Relaxed structures from a DFT study of Ga on Hf's site near the interface of amorphous HfO2 on amorphous InGaZn4O7

They can include metastable forms and reference structures, such as a clean host or a free molecule. Learned potentials proposed many of the starting structures, and made any amorphous part.

A periodic cell (Ga12Hf39In11O157Zn44, charge -1), relaxed in r2SCAN:
263
Lattice="11 0 0 0 11 0 0 0 26.5684" pbc="T T T"
O 4.381 8.624 0.16
O 10.956 7.112 0.558
O 2.952 6.482 0.681
In 1.457 2.507 0.861
O 6.771 8.956 0.914
O 9.713 9.486 0.877
Zn 7.344 7.095 1.111
Zn 0.148 10.776 1.057
O 6.176 5.538 1.323
Zn 5.906 1.787 1.431
O 1.293 4.472 1.481
Zn 2.86 8.361 1.479
O 1.863 9.961 1.47
O 5.175 10.974 1.524
In 7.988 10.492 1.6
O 10.85 1.562 2.035
Zn 4.43 6.007 1.981
Zn 3.328 0.057 2.141
Zn 10.155 7.917 2.178
O 7.796 1.427 2.326
O 2.624 1.85 2.482
Zn 5.541 9.123 2.509
O 5.391 3.235 2.574
O 8.895 4.112 2.68
Zn 6.92 4.353 2.703
Ga 9.294 2.349 2.792
O 8.421 7.245 2.775
O 4.242 7.789 2.891
Zn 1.475 5.169 3.225
O 3.456 5.407 3.615
O 0.116 6.502 3.63
O 7.049 9.942 3.579
Zn 0.986 1.834 3.72
In 3.738 3.204 3.747
O 10.266 9.175 3.893
O 3.996 10.573 3.988
In 9.033 5.713 4.117
Zn 5.794 0.232 4.369
O 1.719 3.52 4.443
O 9.965 1.867 4.526
Zn 8.223 8.73 4.52
O 7.084 4.868 4.625
Ga 3.622 7.028 4.622
O 2.196 8.349 4.569
Ga 0.406 7.949 4.742
Zn 10.16 10.93 4.737
O 5.036 2.047 5.024
O 1.274 0.286 5.082
Ga 2.754 10.029 5.158
Zn 6.38 3.341 5.479
O 8.261 7.187 5.663
O 5.058 7.368 5.72
O 10.045 4.958 5.841
Zn 1.045 4.704 5.916
Zn 9.57 3.069 6.114
Zn 6.522 6.123 6.108
O 8.893 10.331 6.085
O 2.403 6.095 6.245
O 6.028 10.833 6.36
O 0.08 7.892 6.536
Ga 1.179 1.367 6.623
O 7.781 2.402 6.716
Zn 4.695 1.286 6.765
Zn 5.383 8.974 6.755
Ga 7.713 0.478 6.922
O 0.481 3.022 6.915
O 5.33 4.474 6.863
O 3.345 9.492 6.857
O 2.854 1.12 7.35
In 9.447 6.573 7.321
Zn 10.286 9.556 7.372
Zn 3.713 5.299 7.491
Zn 2.014 7.678 7.501
O 10.987 0.399 7.643
O 7.587 5.534 7.956
In 6.565 3.652 8.418
O 6.356 8.345 8.363
Ga 2.686 10.472 8.432
O 5.227 2.006 8.497
O 1.358 9.179 8.625
O 7.696 0.269 8.731
Zn 0.642 3.864 8.725
O 10.61 5.491 8.7
O 9.416 8.375 8.716
O 3.477 6.932 8.839
O 2.602 4.158 8.87
Zn 3.313 2.368 9.21
Ga 0.216 0.922 9.407
Zn 4.653 8.368 9.488
Zn 5.742 0.543 9.647
In 6.726 6.457 9.626
O 4.187 10.255 9.57
O 2.027 0.802 9.769
O 10.688 2.591 9.846
In 7.752 9.344 9.784
O 5.317 4.891 10.001
In 0.007 8.915 10.264
O 10.077 10.854 10.319
Zn 8.291 1.355 10.411
O 7.364 3.115 10.396
In 3.242 5.538 10.44
Ga 10.292 5.886 10.445
O 8.438 6.092 10.86
O 0.639 7.037 10.893
O 6.055 7.991 10.886
O 4.076 2.067 11.018
O 6.944 10.976 11.08
Zn 5.553 3.355 11.339
O 8.988 8.825 11.473
In 3.272 10.966 11.525
Zn 8.42 4.251 11.644
O 1.585 9.702 11.609
O 10.421 4.531 11.724
Zn 10.814 2.605 11.807
O 2.31 4.536 12.061
O 3.727 6.867 12.111
Zn 2.07 7.97 12.176
Zn 9.472 10.603 12.199
O 9.115 1.585 12.278
Zn 2.772 2.642 12.452
Zn 8.286 7.367 12.517
O 4.724 9.775 12.527
Ga 5.154 7.964 12.642
Zn 6.387 10.776 12.92
O 1.018 1.844 13.09
O 5.149 3.993 13.143
Zn 0.566 5.383 13.062
O 3.724 0.996 13.434
O 6.562 6.978 13.403
Zn 3.514 5.199 13.542
O 8.194 4.085 13.567
O 1.319 7.044 13.653
O 6.574 1.593 13.778
Ga 8.306 2.256 13.848
O 10.211 9.976 13.85
O 9.496 6.648 13.876
Zn 6.5 5.054 13.982
Zn 0.964 10.961 13.989
O 7.192 9.553 14.24
Zn 10.735 8.098 14.254
O 2.236 9.585 14.38
O 2.99 3.253 14.476
Zn 4.063 10.272 14.572
Hf 4.84 2.242 14.659
O 10.933 4.28 14.693
O 4.612 8.236 14.651
Hf 1.196 2.777 15.097
O 9.317 1.495 15.185
O 3.161 5.875 15.335
Hf 2.485 7.84 15.349
Hf 9.305 5.319 15.395
Hf 8.736 10.277 15.354
Hf 6.526 7.83 15.499
O 7.277 5.889 15.63
O 1.023 0.933 15.746
O 4.792 0.674 15.984
O 5.182 3.792 15.987
O 0.57 7.652 16.046
O 8.503 8.332 16.105
O 8.235 3.766 16.227
O 7.548 0.42 16.546
O 10.333 9.919 16.515
O 1.855 3.527 16.905
Hf 3.478 4.8 17.003
O 5.326 6.481 16.996
O 5.911 9.062 17.012
O 2.97 8.626 17.086
Hf 8.727 2.059 17.186
O 9.753 6.016 17.251
Ga 0.649 10.946 17.334
Hf 6.602 4.695 17.363
Hf 10.219 8.044 17.463
Hf 5.83 0.033 17.642
O 10.172 3.48 18.127
Hf 4.454 7.913 18.139
O 10.165 0.958 18.215
O 1.878 0.922 18.271
O 7.239 2.832 18.307
O 3.004 6.204 18.393
O 4.866 4.224 18.462
Hf 0.928 2.546 18.664
O 0.212 9.528 18.704
O 7.585 5.797 18.8
O 8.723 8.627 18.892
O 4.682 9.881 18.941
O 7.453 0.241 19.006
O 5.091 1.497 19.219
Hf 9.458 5.103 19.227
O 0.373 7.005 19.325
O 2.285 3.837 19.453
Hf 9.297 10.542 19.611
O 5.604 7.426 19.846
Hf 4.189 3.252 20.087
Hf 1.847 5.75 20.132
Hf 7.154 1.96 20.274
Hf 7.621 7.684 20.273
O 8.574 3.644 20.413
Hf 1.038 8.812 20.39
Hf 4.322 10.969 20.543
O 0.539 2.041 20.605
O 2.363 10.348 20.579
O 10.903 4.747 20.716
O 2.718 7.623 20.717
O 8.934 1.128 20.808
O 8.962 6.424 20.938
O 5.89 3.4 21.128
O 10.841 10.369 21.102
O 3.319 1.683 21.189
O 3.642 5.111 21.224
O 8.332 9.512 21.278
O 6.135 0.52 21.435
Hf 9.907 2.729 21.631
Hf 4.681 7.345 21.669
Hf 1.556 0.753 21.849
O 4.686 9.443 21.885
O 10.949 7.989 22.072
O 6.691 7.989 22.172
O 1.401 5.929 22.338
Hf 10.215 5.914 22.474
O 7.89 2.526 22.71
O 5.777 5.875 22.681
Hf 6.549 10.041 22.724
Hf 9.878 9.865 22.886
O 10.813 1.161 22.99
O 1.772 3.271 22.991
Hf 6.553 4.054 22.981
O 1.611 9.735 23.025
O 10.321 3.953 23.217
Hf 2.987 4.706 23.154
O 3.581 7.263 23.389
Hf 1.558 7.72 23.448
O 8.291 5.481 23.45
O 4.639 3.482 23.646
O 8.262 10.879 23.564
O 2.342 0.999 23.801
O 8.838 8.251 23.787
Hf 7.099 7.069 24.094
O 5.719 0.585 24.241
Hf 0.55 2.483 24.497
O 10.98 6.731 24.482
O 6.04 8.88 24.521
Hf 7.763 1.5 24.681
O 10.759 9.686 24.77
Hf 4.052 1.885 24.858
Zn 9.142 4.149 24.911
O 2.484 5.656 24.892
O 7.181 3.576 24.985
Hf 1.828 10.432 25.022
O 9.541 2.105 25.134
O 5.597 6.119 25.281
O 2.146 8.41 25.28
Hf 3.911 7.166 25.495
O 2.401 2.902 25.616
Hf 9.851 8.083 25.65
O 3.658 0.025 25.771
O 10.987 4.112 25.754
O 8.191 6.985 25.914
O 0.807 0.884 26.067
Hf 5.554 10.18 26.074
O 7.288 0.377 26.332
Zn 5.904 4.395 26.273
O 5.117 2.59 26.379
Hf 1.101 5.642 26.415

A periodic cell (Ga12Hf39In11O157Zn44, charge -1), relaxed in r2SCAN:
263
Lattice="11 0 0 0 11 0 0 0 26.5684" pbc="T T T"
O 4.393 8.582 0.161
O 10.953 7.086 0.565
O 2.946 6.451 0.686
In 1.456 2.488 0.844
O 6.784 8.942 0.917
O 9.721 9.47 0.871
Zn 7.346 7.079 1.107
Zn 0.164 10.752 1.054
O 6.176 5.523 1.325
Zn 5.912 1.763 1.418
O 1.279 4.449 1.484
Zn 2.856 8.339 1.458
O 1.856 9.932 1.536
O 5.169 10.951 1.532
In 7.998 10.49 1.583
O 10.857 1.547 2.033
Zn 4.434 6.008 1.977
Zn 3.327 0.04 2.158
Zn 10.175 7.913 2.175
O 7.808 1.419 2.323
O 2.627 1.844 2.475
Zn 5.542 9.121 2.499
O 5.418 3.205 2.588
O 8.906 4.11 2.682
Zn 6.931 4.346 2.699
Ga 9.304 2.345 2.779
O 8.432 7.245 2.78
O 4.246 7.787 2.893
Zn 1.484 5.171 3.212
O 3.463 5.406 3.619
O 7.049 9.945 3.577
Zn 0.992 1.836 3.712
In 3.742 3.199 3.73
O 0.129 6.508 3.655
O 10.262 9.176 3.906
O 3.996 10.589 4.02
In 9.053 5.706 4.117
Zn 5.798 0.238 4.372
O 1.728 3.518 4.443
Zn 8.217 8.687 4.439
O 9.968 1.881 4.522
O 7.096 4.888 4.62
Ga 3.623 7.037 4.616
O 2.2 8.359 4.576
Zn 10.15 10.942 4.719
Ga 0.413 7.964 4.763
O 5.038 2.063 5.035
O 1.273 0.298 5.091
Ga 2.745 10.037 5.172
Zn 6.372 3.369 5.468
O 8.286 7.206 5.66
O 5.056 7.385 5.723
Zn 1.06 4.704 5.905
O 10.058 4.973 5.858
Zn 9.575 3.079 6.106
Zn 6.539 6.152 6.095
O 8.904 10.406 6.104
O 2.393 6.112 6.251
O 6.019 10.854 6.377
Ga 1.194 1.371 6.631
O 0.107 7.961 6.572
O 7.777 2.437 6.724
Zn 5.365 8.995 6.748
Zn 4.691 1.312 6.772
Ga 7.698 0.518 6.931
O 0.477 3.018 6.917
O 5.352 4.511 6.863
O 3.3 9.502 6.89
In 9.472 6.603 7.317
O 2.864 1.144 7.381
Zn 10.217 9.595 7.371
Zn 3.724 5.329 7.47
Zn 2.011 7.709 7.542
O 0.1 0.34 7.701
O 7.624 5.563 7.952
O 6.348 8.374 8.349
In 6.587 3.685 8.409
O 5.239 2.041 8.505
Ga 2.68 10.498 8.472
O 7.71 0.301 8.743
Zn 0.66 3.918 8.706
O 10.696 5.596 8.706
O 9.404 8.419 8.738
O 3.506 6.947 8.821
O 1.46 9.14 8.833
O 2.621 4.178 8.87
Zn 3.339 2.396 9.214
Ga 0.253 0.973 9.437
Zn 4.645 8.4 9.486
Zn 5.761 0.579 9.644
In 6.737 6.501 9.598
O 4.206 10.295 9.595
O 2.06 0.838 9.82
O 10.664 2.643 9.783
In 7.708 9.375 9.8
O 5.349 4.928 9.989
In 10.942 8.987 10.308
Zn 8.29 1.402 10.404
O 7.386 3.169 10.386
In 3.298 5.566 10.426
Ga 10.289 5.965 10.436
O 10.119 10.924 10.375
O 8.438 6.165 10.85
O 6.075 8.036 10.868
O 0.562 7.154 11.019
O 6.939 0.024 11.096
O 4.109 2.132 11.056
Zn 5.607 3.415 11.36
O 8.953 8.901 11.482
In 3.342 0.053 11.553
Zn 8.422 4.327 11.64
Zn 10.771 2.696 11.746
O 10.423 4.614 11.701
O 1.604 9.872 11.936
O 2.296 4.681 12.047
O 3.735 6.962 12.038
Zn 2.098 8.028 12.126
Zn 9.402 10.675 12.234
O 9.093 1.653 12.263
Zn 2.756 2.771 12.347
Zn 8.3 7.426 12.538
Ga 5.16 8.009 12.62
O 4.74 9.804 12.55
O 1.058 1.938 12.902
Zn 6.397 10.797 12.952
O 5.161 4.096 13.123
Zn 0.51 5.572 13.053
O 6.556 7.066 13.42
O 3.649 0.926 13.526
O 8.183 4.135 13.552
Zn 3.506 5.225 13.581
O 6.511 1.656 13.71
O 1.405 7.205 13.693
Zn 1.05 10.964 13.663
Ga 8.248 2.304 13.822
O 9.554 6.691 13.843
O 10.229 10.007 13.826
Zn 6.497 5.112 13.995
O 3.023 3.293 14.332
Zn 10.755 8.162 14.314
O 7.228 9.621 14.278
O 10.933 4.371 14.628
Hf 4.811 2.244 14.664
O 4.512 8.271 14.676
Zn 4.04 10.277 14.679
Hf 1.2 2.867 14.941
O 2.089 9.81 15.041
O 9.196 1.494 15.15
O 0.825 1.054 15.427
Hf 9.303 5.354 15.4
O 3.129 5.809 15.424
Hf 8.815 10.304 15.385
Hf 2.477 7.747 15.486
Hf 6.53 7.873 15.517
O 7.287 5.927 15.61
O 4.825 0.715 16.018
O 5.156 3.778 15.994
O 0.544 7.534 16.076
O 8.514 8.355 16.113
O 8.248 3.802 16.234
O 10.484 9.885 16.491
O 7.612 0.352 16.635
Ga 1.205 10.641 16.575
O 1.889 3.346 16.797
O 5.384 6.504 17.011
O 5.858 9.076 16.99
Hf 3.443 4.66 17.088
Hf 8.756 2.062 17.185
O 9.723 6.009 17.249
O 2.89 8.54 17.247
Hf 6.618 4.689 17.377
Hf 10.183 8.037 17.489
Hf 5.871 0.032 17.691
O 1.839 0.641 17.939
O 10.275 3.472 18.054
Hf 4.484 7.875 18.185
O 10.079 0.976 18.288
O 7.24 2.77 18.291
O 3.017 6.122 18.4
Hf 0.896 2.25 18.505
O 4.905 4.186 18.479
O 7.63 5.727 18.818
O 0.043 9.356 18.83
O 8.606 8.592 18.851
O 4.739 9.827 18.973
O 7.428 0.18 19.093
O 5.07 1.438 19.215
Hf 9.552 5.068 19.202
O 2.298 3.706 19.275
O 0.333 6.804 19.321
Hf 9.336 10.507 19.594
O 5.615 7.341 19.86
Hf 4.178 3.178 20.081
Hf 1.855 5.62 20.095
Hf 7.203 1.913 20.304
Hf 7.638 7.611 20.274
O 8.641 3.561 20.363
Hf 1.044 8.742 20.394
O 0.607 1.924 20.508
O 2.376 10.285 20.54
Hf 4.342 10.914 20.56
O 2.736 7.519 20.675
O 10.935 4.621 20.751
O 8.97 1.058 20.87
O 9.005 6.36 20.931
O 5.899 3.352 21.111
O 10.888 10.322 21.134
O 3.326 1.617 21.193
O 3.591 4.955 21.213
O 8.369 9.44 21.297
O 6.136 0.478 21.466
Hf 9.999 2.679 21.57
Hf 4.672 7.32 21.676
Hf 1.572 0.67 21.846
O 4.689 9.389 21.902
O 10.961 7.942 22.085
O 6.696 7.94 22.173
O 1.402 5.881 22.344
Hf 10.231 5.84 22.466
O 7.87 2.488 22.695
O 5.749 5.83 22.668
Hf 6.567 9.986 22.727
Hf 9.857 9.822 22.859
O 10.836 1.123 22.971
O 1.74 3.211 22.963
Hf 6.536 4.008 22.964
O 1.694 9.673 23.022
O 10.303 3.886 23.212
Hf 2.962 4.635 23.155
O 8.282 5.439 23.441
O 3.575 7.225 23.393
Hf 1.551 7.669 23.465
O 4.627 3.426 23.64
O 8.258 10.835 23.576
O 2.355 0.959 23.802
O 8.829 8.213 23.797
Hf 7.101 7.021 24.091
O 5.711 0.546 24.258
Hf 0.537 2.433 24.487
O 10.971 6.676 24.501
O 6.044 8.842 24.524
Hf 7.758 1.474 24.658
O 10.784 9.628 24.736
Hf 4.053 1.84 24.862
Zn 9.133 4.104 24.897
O 2.477 5.62 24.892
O 7.173 3.538 24.982
Hf 1.838 10.386 25.006
O 9.539 2.054 25.132
O 5.597 6.079 25.278
O 2.143 8.366 25.303
Hf 3.91 7.123 25.494
O 2.393 2.875 25.594
Hf 9.85 8.05 25.641
O 10.979 4.07 25.754
O 3.653 10.983 25.788
O 8.191 6.948 25.919
O 0.816 0.84 26.064
Hf 5.556 10.147 26.069
O 7.272 0.37 26.336
Zn 5.9 4.364 26.271
O 5.092 2.574 26.392
Hf 1.086 5.613 26.405

A periodic cell (Ga12Hf39In11O157Zn44, charge -1), relaxed in r2SCAN:
263
Lattice="11 0 0 0 11 0 0 0 26.5684" pbc="T T T"
O 4.378 8.613 0.175
O 10.96 7.105 0.561
O 2.943 6.482 0.672
In 1.455 2.501 0.827
O 6.779 8.96 0.911
O 9.719 9.486 0.864
Zn 0.174 10.761 1.037
Zn 7.337 7.095 1.106
O 6.169 5.538 1.334
Zn 5.92 1.768 1.397
O 1.296 4.464 1.472
Zn 2.838 8.357 1.461
O 5.151 10.963 1.542
O 1.829 9.935 1.615
In 7.996 10.501 1.581
O 10.86 1.558 2.021
Zn 4.42 6.024 1.965
Zn 3.316 0.049 2.172
Zn 10.177 7.927 2.169
O 7.809 1.419 2.345
O 2.622 1.858 2.465
Zn 5.534 9.13 2.487
O 5.433 3.195 2.597
O 8.909 4.114 2.672
Zn 6.932 4.351 2.691
Ga 9.308 2.349 2.773
O 8.434 7.247 2.775
O 4.244 7.794 2.895
Zn 1.481 5.163 3.212
O 3.461 5.406 3.613
O 7.042 9.941 3.577
Zn 0.995 1.832 3.706
In 3.745 3.2 3.721
O 0.126 6.496 3.656
O 10.259 9.163 3.906
O 3.987 10.591 4.033
In 9.057 5.703 4.108
Zn 5.793 0.234 4.368
O 1.729 3.513 4.447
Zn 8.211 8.673 4.425
O 9.972 1.877 4.516
O 7.104 4.879 4.619
Ga 3.63 7.038 4.604
O 2.197 8.343 4.582
Zn 10.15 10.935 4.701
Ga 0.409 7.951 4.763
O 5.032 2.055 5.036
O 1.261 0.288 5.093
Ga 2.733 10.025 5.173
Zn 6.371 3.357 5.451
O 8.287 7.197 5.657
O 5.053 7.367 5.729
Zn 1.057 4.684 5.914
O 10.058 4.959 5.855
Zn 9.568 3.068 6.096
Zn 6.542 6.139 6.09
O 8.909 10.402 6.095
O 2.383 6.093 6.265
O 6.012 10.842 6.381
Ga 1.183 1.35 6.639
O 0.101 7.947 6.574
O 7.772 2.423 6.72
Zn 5.362 8.982 6.748
Zn 4.679 1.304 6.769
Ga 7.696 0.506 6.913
O 0.461 2.995 6.933
O 5.35 4.49 6.857
O 3.289 9.472 6.887
In 9.475 6.577 7.311
O 2.856 1.116 7.378
Zn 10.205 9.58 7.36
Zn 3.725 5.31 7.463
Zn 2.015 7.681 7.541
O 0.108 0.311 7.723
O 7.626 5.537 7.942
O 6.349 8.35 8.35
In 6.576 3.658 8.4
O 5.227 2.013 8.518
Ga 2.681 10.461 8.467
O 7.724 0.276 8.727
Zn 0.671 3.888 8.721
O 10.68 5.553 8.714
O 9.401 8.392 8.729
O 3.513 6.911 8.837
O 2.63 4.152 8.859
O 1.476 9.091 8.857
Zn 3.329 2.368 9.228
Ga 0.276 0.935 9.463
Zn 4.651 8.363 9.488
Zn 5.789 0.521 9.592
In 6.736 6.462 9.587
O 4.229 10.262 9.566
O 2.085 0.79 9.82
In 7.709 9.341 9.796
O 10.789 2.616 9.889
O 5.353 4.89 9.985
In 10.917 8.933 10.291
Zn 8.283 1.38 10.378
O 7.382 3.145 10.37
In 3.31 5.502 10.425
Ga 10.279 5.909 10.445
O 10.132 10.878 10.376
O 8.434 6.138 10.851
O 6.095 7.986 10.873
O 0.555 7.106 11.035
O 4.034 2.155 11.093
O 6.949 10.99 11.08
Zn 5.6 3.362 11.362
In 3.391 0.046 11.527
O 8.942 8.87 11.483
Zn 8.407 4.305 11.637
O 10.419 4.582 11.738
Zn 10.812 2.666 11.863
O 1.637 9.883 11.915
O 3.739 6.931 12.031
Zn 2.141 8.044 12.033
O 2.276 4.63 12.058
O 9.098 1.652 12.193
Zn 9.379 10.66 12.223
Zn 2.716 2.696 12.494
Zn 8.244 7.404 12.534
O 4.758 9.781 12.481
Ga 5.164 7.998 12.605
Zn 6.388 10.769 12.947
Zn 0.59 5.632 12.979
O 5.168 4.105 13.1
O 0.967 1.887 13.238
O 3.665 0.932 13.517
O 8.166 4.131 13.547
Zn 3.539 5.206 13.527
O 6.507 7.052 13.48
O 6.453 1.673 13.569
O 1.419 7.332 13.647
Zn 1.064 10.873 13.631
Ga 8.191 2.288 13.723
O 9.53 6.731 13.827
O 10.247 10.012 13.802
Zn 6.472 5.068 14.113
Zn 10.736 8.176 14.297
O 7.219 9.62 14.296
O 3.046 3.283 14.401
Hf 4.838 2.303 14.649
O 0.069 4.571 14.632
O 4.482 8.407 14.695
Zn 4.015 10.384 14.768
O 9.083 1.356 14.97
Hf 1.147 3.032 15.115
O 2.029 10.01 15.105
O 3.161 5.925 15.296
Hf 9.319 5.414 15.396
Hf 2.506 7.836 15.364
Hf 8.836 10.288 15.391
Hf 6.529 7.886 15.552
O 7.312 5.937 15.688
O 5.323 3.885 15.906
O 4.925 0.798 16.013
O 0.599 7.599 16.05
O 8.52 8.335 16.149
O 8.391 3.786 16.185
O 0.056 2.06 16.375
O 10.515 9.944 16.477
O 7.774 0.342 16.762
O 2.096 3.59 16.846
O 5.258 6.617 16.925
Hf 3.625 4.909 17.018
O 5.907 9.131 17.022
Ga 1.388 10.195 17.046
Hf 9.045 2.049 17.05
O 9.776 6.039 17.231
O 2.835 8.749 17.185
Hf 6.76 4.564 17.416
Hf 10.22 8.049 17.469
Hf 5.949 0.105 17.707
O 1.952 0.736 17.798
Hf 4.452 7.986 18.177
O 7.396 2.759 18.263
O 10.273 3.566 18.284
O 10.088 0.976 18.444
Hf 0.948 2.33 18.36
O 4.97 4.222 18.436
O 3.038 6.25 18.394
O 0.469 9.327 18.603
O 7.64 5.775 18.781
O 8.823 8.631 18.948
O 4.685 9.942 18.913
O 7.358 0.15 19.213
O 5.121 1.528 19.213
Hf 9.567 5.157 19.251
O 0.29 6.818 19.342
O 2.276 3.763 19.367
Hf 9.282 10.61 19.624
O 5.619 7.46 19.818
Hf 4.176 3.24 20.054
Hf 1.834 5.642 20.124
Hf 7.199 1.996 20.316
Hf 7.649 7.702 20.304
Hf 1.073 8.772 20.393
O 0.622 1.963 20.463
O 8.597 3.659 20.474
O 2.384 10.339 20.524
Hf 4.364 10.981 20.553
O 2.723 7.574 20.689
O 10.919 4.695 20.814
O 8.938 1.124 20.92
O 8.944 6.419 20.991
O 5.881 3.415 21.117
O 10.843 10.311 21.052
O 3.342 1.675 21.163
O 3.62 5.053 21.207
O 8.311 9.498 21.34
O 6.112 0.552 21.506
Hf 10.044 2.733 21.524
Hf 4.676 7.333 21.663
Hf 1.573 0.74 21.787
O 4.695 9.426 21.861
O 10.941 7.951 22.084
O 6.679 7.967 22.178
O 1.415 5.912 22.344
Hf 10.201 5.874 22.503
O 7.799 2.482 22.747
O 5.746 5.865 22.68
Hf 6.551 10.034 22.731
Hf 9.862 9.836 22.849
O 10.848 1.142 22.939
O 1.746 3.25 22.937
Hf 6.539 4.035 22.985
O 1.635 9.698 22.969
Hf 2.974 4.671 23.147
O 10.295 3.893 23.219
O 3.582 7.279 23.378
Hf 1.547 7.696 23.447
O 8.274 5.451 23.476
O 4.627 3.457 23.646
O 8.261 10.832 23.612
O 2.377 0.984 23.754
O 8.84 8.213 23.788
Hf 7.092 7.052 24.095
O 5.703 0.561 24.275
Hf 0.528 2.467 24.461
O 10.981 6.695 24.504
O 6.019 8.862 24.53
Hf 7.759 1.495 24.658
O 10.777 9.651 24.73
Hf 4.047 1.863 24.855
Zn 9.125 4.114 24.919
O 2.489 5.657 24.88
Hf 1.827 10.425 24.949
O 7.171 3.562 25.022
O 9.546 2.065 25.128
O 5.591 6.108 25.287
O 2.151 8.416 25.274
Hf 3.913 7.171 25.481
O 2.375 2.898 25.568
Hf 9.851 8.071 25.64
O 3.63 0.007 25.781
O 10.976 4.093 25.752
O 8.187 6.984 25.922
O 0.82 0.852 26.047
Hf 5.539 10.177 26.074
Zn 5.885 4.386 26.279
O 7.239 0.416 26.365
O 5.058 2.602 26.401
Hf 1.093 5.632 26.395
